Relaxed structures: Pmmn Cu3Al(001) on Fm-3m YP(100)

3 cells of Cu3Al(001) on 4 of YP(100), with [100] along [011]; the film is strained by +4.9% and −4.0% in the plane and −0.9% along its normal. The learned potential PET-MAD placed the film on the substrate, for up to three pairs of terminations. DFT then relaxed up to 6 Å on each side of the interface, with the rest of the substrate held and the rest of the film rigid, and the same atoms of each slab alone.

The interface (18 Al, 54 Cu, 20 P and 20 Y atoms), relaxed in r2SCAN+rVV10:
112
Lattice="4.009 0 0 0 16.036 0 0 0 38.4" pbc="T T F"
P 2.005 2.008 6.643
P 2.005 6.017 6.643
P 2.005 10.026 6.643
P 2.005 14.035 6.643
Y 4.008 0.004 6.762
Y 4.008 4.013 6.762
Y 4.008 8.022 6.762
Y 4.008 12.031 6.762
P 4.006 0.002 9.516
Y 2.004 2.006 9.489
P 4.006 4.011 9.516
Y 2.004 6.015 9.489
P 4.006 8.02 9.516
Y 2.004 10.024 9.489
P 4.006 12.029 9.516
Y 2.004 14.033 9.489
Y 0 0 12.335
P 2.005 2.005 12.335
Y 0 4.009 12.335
P 2.005 6.013 12.335
Y 0 8.018 12.335
P 2.005 10.023 12.335
Y 0 12.027 12.335
P 2.005 14.031 12.335
Y 2.007 2.007 15.121
Y 2.007 10.018 15.121
P 0.003 4.024 15.171
Y 2.007 6.013 15.181
P 0.003 8.001 15.171
P 0.003 12.056 15.17
Y 2.007 14.031 15.153
P 0.003 16.005 15.17
P 2.01 1.976 17.83
P 2.01 10.047 17.83
Y 0.005 0.048 17.951
Y 0.005 3.936 17.981
Y 0.005 8.087 17.981
Y 0.005 11.975 17.951
P 2.01 6.011 18.172
P 2.01 14.029 18.322
Cu 2.012 2.019 20.082
Cu 2.012 10.003 20.082
Cu 2.012 4.711 20.197
Cu 2.012 7.31 20.197
Cu 2.012 12.665 20.247
Cu 2.012 15.393 20.247
Cu 0.008 3.384 20.932
Cu 0.008 8.638 20.932
Cu 0.008 14.029 20.9
Al 0.008 0.748 21.001
Al 0.008 6.011 20.964
Al 0.008 11.273 21.001
Cu 2.012 0.688 22.447
Al 2.013 3.333 22.389
Al 2.013 8.688 22.389
Cu 2.012 11.333 22.447
Cu 2.013 6.011 22.496
Al 2.013 14.028 22.477
Cu 0.008 2.038 23.179
Cu 0.008 4.667 23.182
Cu 0.008 7.354 23.182
Cu 0.008 9.983 23.179
Cu 0.008 12.689 23.154
Cu 0.008 15.368 23.153
Cu 2.013 2.008 24.665
Cu 2.013 4.667 24.666
Cu 2.013 7.354 24.667
Cu 2.013 10.013 24.665
Cu 2.013 12.676 24.665
Cu 2.013 15.381 24.664
Al 0.008 0.664 25.383
Cu 0.009 3.338 25.377
Al 0.008 6.01 25.383
Cu 0.009 8.684 25.377
Al 0.008 11.355 25.383
Cu 0.009 14.029 25.377
Cu 2.013 0.666 26.905
Al 2.013 3.338 26.899
Cu 2.013 6.011 26.905
Al 2.013 8.683 26.899
Cu 2.013 11.357 26.905
Al 2.013 14.028 26.899
Cu 0.008 2.004 27.556
Cu 0.008 4.671 27.557
Cu 0.008 7.349 27.556
Cu 0.008 10.016 27.557
Cu 0.008 12.694 27.556
Cu 0.008 15.361 27.557
Cu 2.013 2.017 29.083
Cu 2.012 4.657 29.081
Cu 2.013 7.362 29.083
Cu 2.012 10.002 29.081
Cu 2.013 12.708 29.083
Cu 2.012 15.348 29.081
Al 0.007 0.664 29.713
Cu 0.008 3.336 29.712
Al 0.007 6.01 29.713
Cu 0.008 8.682 29.712
Al 0.007 11.355 29.713
Cu 0.008 14.027 29.712
Cu 2.011 0.663 31.287
Cu 2.011 6.008 31.287
Cu 2.011 11.353 31.287
Al 2.009 3.337 31.373
Al 2.009 8.682 31.373
Al 2.009 14.028 31.373
Cu 0.005 1.984 31.848
Cu 0.005 4.688 31.849
Cu 0.005 7.329 31.848
Cu 0.005 10.033 31.849
Cu 0.005 12.675 31.848
Cu 0.005 15.379 31.849

The strained slab of Pmmn Cu3Al(001) alone (18 Al and 54 Cu atoms), relaxed in r2SCAN+rVV10:
72
Lattice="4.009 0 0 0 16.036 0 0 0 25.6" pbc="T T F"
Cu 2.013 2.024 7.003
Cu 2.013 4.655 7.003
Cu 2.013 7.369 7.003
Cu 2.013 10 7.003
Cu 2.013 12.714 7.003
Cu 2.013 15.345 7.003
Al 0.008 0.666 7.518
Al 0.008 6.012 7.518
Al 0.008 11.357 7.518
Cu 0.008 3.339 7.58
Cu 0.008 8.685 7.58
Cu 0.008 14.03 7.58
Al 2.013 3.339 9.142
Al 2.013 8.685 9.142
Al 2.013 14.03 9.142
Cu 2.013 0.667 9.171
Cu 2.013 6.012 9.171
Cu 2.013 11.357 9.171
Cu 0.009 2 9.821
Cu 0.009 4.679 9.821
Cu 0.009 7.345 9.821
Cu 0.009 10.024 9.821
Cu 0.009 12.69 9.821
Cu 0.009 15.37 9.821
Cu 2.013 2.002 11.342
Cu 2.013 4.677 11.342
Cu 2.013 7.347 11.342
Cu 2.013 10.023 11.342
Cu 2.013 12.693 11.342
Cu 2.013 15.368 11.342
Al 0.009 0.666 12.04
Cu 0.009 3.341 12.034
Al 0.009 6.012 12.04
Cu 0.009 8.686 12.034
Al 0.009 11.357 12.04
Cu 0.009 14.031 12.034
Cu 2.014 0.668 13.563
Al 2.013 3.34 13.556
Cu 2.014 6.013 13.563
Al 2.013 8.685 13.556
Cu 2.014 11.359 13.563
Al 2.013 14.03 13.556
Cu 0.009 2.006 14.214
Cu 0.009 4.673 14.215
Cu 0.009 7.351 14.214
Cu 0.009 10.018 14.215
Cu 0.009 12.697 14.214
Cu 0.009 15.363 14.215
Cu 2.013 2.019 15.74
Cu 2.013 4.659 15.739
Cu 2.013 7.364 15.74
Cu 2.013 10.004 15.739
Cu 2.013 12.71 15.74
Cu 2.013 15.35 15.739
Al 0.008 0.666 16.371
Cu 0.008 3.338 16.37
Al 0.008 6.012 16.371
Cu 0.008 8.684 16.37
Al 0.008 11.357 16.371
Cu 0.008 14.029 16.37
Cu 2.012 0.665 17.945
Cu 2.012 6.01 17.945
Cu 2.012 11.355 17.945
Al 2.01 3.339 18.031
Al 2.01 8.684 18.031
Al 2.01 14.03 18.031
Cu 0.006 1.986 18.506
Cu 0.006 4.69 18.507
Cu 0.006 7.331 18.506
Cu 0.006 10.035 18.507
Cu 0.006 12.677 18.506
Cu 0.006 15.38 18.507

The interface (18 Al, 54 Cu, 20 P and 20 Y atoms), relaxed in r2SCAN+rVV10:
112
Lattice="4.009 0 0 0 16.036 0 0 0 38.4" pbc="T T F"
P 2.005 2.008 6.621
P 2.005 6.017 6.621
P 2.005 10.026 6.621
P 2.005 14.035 6.621
Y 4.008 0.004 6.74
Y 4.008 4.013 6.74
Y 4.008 8.022 6.74
Y 4.008 12.031 6.74
P 4.006 0.002 9.494
Y 2.004 2.006 9.467
P 4.006 4.011 9.494
Y 2.004 6.015 9.467
P 4.006 8.02 9.494
Y 2.004 10.024 9.467
P 4.006 12.029 9.494
Y 2.004 14.033 9.467
Y 0 0 12.312
P 2.005 2.005 12.312
Y 0 4.009 12.312
P 2.005 6.013 12.312
Y 0 8.018 12.312
P 2.005 10.023 12.312
Y 0 12.027 12.312
P 2.005 14.031 12.312
Y 2.003 2.004 15.077
Y 2.003 6.013 15.142
P 4.008 7.998 15.149
Y 2.003 10.022 15.104
P 4.008 12.046 15.148
Y 2.003 14.031 15.142
P 4.008 4.03 15.163
P 4.008 16.014 15.163
P 2.002 2.003 17.77
P 2.002 10.021 17.833
Y 4.007 8.084 17.939
Y 4.007 11.959 17.939
Y 4.007 0.042 17.984
Y 4.007 3.965 17.984
P 2.002 6.008 18.188
P 2.002 14.035 18.187
Al 2.001 2.002 20.127
Cu 2.001 10.02 20.096
Cu 2.001 4.705 20.246
Cu 2.001 15.336 20.246
Al 2.001 7.338 20.347
Al 2.001 12.703 20.347
Cu 4.006 0.693 20.942
Cu 4.006 3.312 20.942
Cu 4.006 8.679 20.933
Cu 4.006 11.363 20.933
Cu 4.006 6.001 20.977
Cu 4.006 14.039 20.977
Cu 2.001 0.687 22.405
Cu 2.001 3.318 22.404
Cu 2.001 8.732 22.449
Cu 2.001 11.309 22.448
Cu 2.001 6 22.498
Cu 2.001 14.04 22.498
Cu 4.005 2.002 23.181
Al 4.005 4.646 23.155
Cu 4.005 7.358 23.158
Al 4.005 10.021 23.174
Cu 4.005 12.682 23.158
Al 4.005 15.395 23.155
Al 2.001 2.002 24.681
Cu 2.001 4.668 24.685
Al 2.001 7.367 24.674
Cu 2.001 10.02 24.721
Al 2.001 12.674 24.675
Cu 2.001 15.372 24.685
Cu 4.005 0.667 25.401
Cu 4.006 3.338 25.401
Cu 4.005 6.012 25.401
Cu 4.006 8.683 25.401
Cu 4.005 11.357 25.401
Cu 4.006 14.028 25.401
Cu 2.001 0.665 26.901
Cu 2.001 3.339 26.9
Cu 2.001 6.011 26.901
Cu 2.001 8.684 26.9
Cu 2.001 11.356 26.901
Cu 2.001 14.03 26.9
Al 4.005 4.675 27.547
Al 4.005 10.02 27.547
Al 4.005 15.365 27.547
Cu 4.006 2.001 27.56
Cu 4.006 7.347 27.56
Cu 4.006 12.692 27.56
Al 2 2.002 29.093
Cu 2 4.674 29.102
Al 2 7.347 29.093
Cu 2 10.019 29.102
Al 2 12.693 29.093
Cu 2 15.365 29.102
Cu 4.004 0.659 29.723
Cu 4.006 3.342 29.723
Cu 4.004 6.004 29.723
Cu 4.006 8.688 29.723
Cu 4.004 11.35 29.723
Cu 4.006 14.033 29.723
Cu 2 0.664 31.302
Cu 2 3.333 31.302
Cu 2 6.01 31.302
Cu 2 8.679 31.302
Cu 2 11.355 31.302
Cu 2 14.024 31.302
Cu 4.005 1.999 31.834
Cu 4.005 7.345 31.834
Cu 4.005 12.69 31.834
Al 4.003 4.673 31.895
Al 4.003 10.018 31.895
Al 4.003 15.363 31.895

The strained slab of Pmmn Cu3Al(001) alone (18 Al and 54 Cu atoms), relaxed in r2SCAN+rVV10:
72
Lattice="4.009 0 0 0 16.036 0 0 0 25.6" pbc="T T F"
Al 1.998 2.002 6.964
Al 1.998 7.347 6.964
Al 1.998 12.693 6.964
Cu 1.999 4.675 7.076
Cu 1.999 10.02 7.076
Cu 1.999 15.365 7.076
Cu 4.003 0.69 7.602
Cu 4.003 3.314 7.602
Cu 4.003 6.035 7.602
Cu 4.003 8.66 7.602
Cu 4.003 11.38 7.602
Cu 4.003 14.005 7.602
Cu 1.999 0.677 9.164
Cu 1.999 3.327 9.164
Cu 1.999 6.022 9.164
Cu 1.999 8.673 9.164
Cu 1.999 11.368 9.164
Cu 1.999 14.018 9.164
Cu 4.003 2.002 9.828
Al 4.003 4.675 9.806
Cu 4.003 7.348 9.828
Al 4.003 10.02 9.806
Cu 4.003 12.693 9.828
Al 4.003 15.366 9.806
Al 1.999 2.002 11.368
Cu 1.999 4.675 11.358
Al 1.999 7.348 11.368
Cu 1.999 10.021 11.358
Al 1.999 12.693 11.368
Cu 1.999 15.366 11.358
Cu 4.003 0.667 12.048
Cu 4.004 3.338 12.048
Cu 4.003 6.013 12.048
Cu 4.004 8.684 12.048
Cu 4.003 11.358 12.048
Cu 4.004 14.029 12.048
Cu 1.999 0.666 13.549
Cu 1.999 3.339 13.547
Cu 1.999 6.011 13.549
Cu 1.999 8.685 13.547
Cu 1.999 11.357 13.549
Cu 1.999 14.03 13.547
Cu 4.004 2.002 14.207
Al 4.003 4.675 14.194
Cu 4.004 7.347 14.207
Al 4.003 10.02 14.194
Cu 4.004 12.692 14.207
Al 4.003 15.366 14.194
Al 1.998 2.002 15.74
Cu 1.999 4.674 15.749
Al 1.998 7.348 15.74
Cu 1.999 10.02 15.749
Al 1.998 12.693 15.74
Cu 1.999 15.365 15.749
Cu 4.002 0.659 16.37
Cu 4.004 3.343 16.37
Cu 4.002 6.005 16.37
Cu 4.004 8.688 16.37
Cu 4.002 11.35 16.37
Cu 4.004 14.034 16.37
Cu 1.998 0.665 17.949
Cu 1.998 3.334 17.949
Cu 1.998 6.01 17.949
Cu 1.998 8.679 17.949
Cu 1.998 11.355 17.949
Cu 1.998 14.024 17.949
Cu 4.003 2 18.481
Al 4.001 4.673 18.542
Cu 4.003 7.345 18.481
Al 4.001 10.018 18.542
Cu 4.003 12.69 18.481
Al 4.001 15.364 18.542
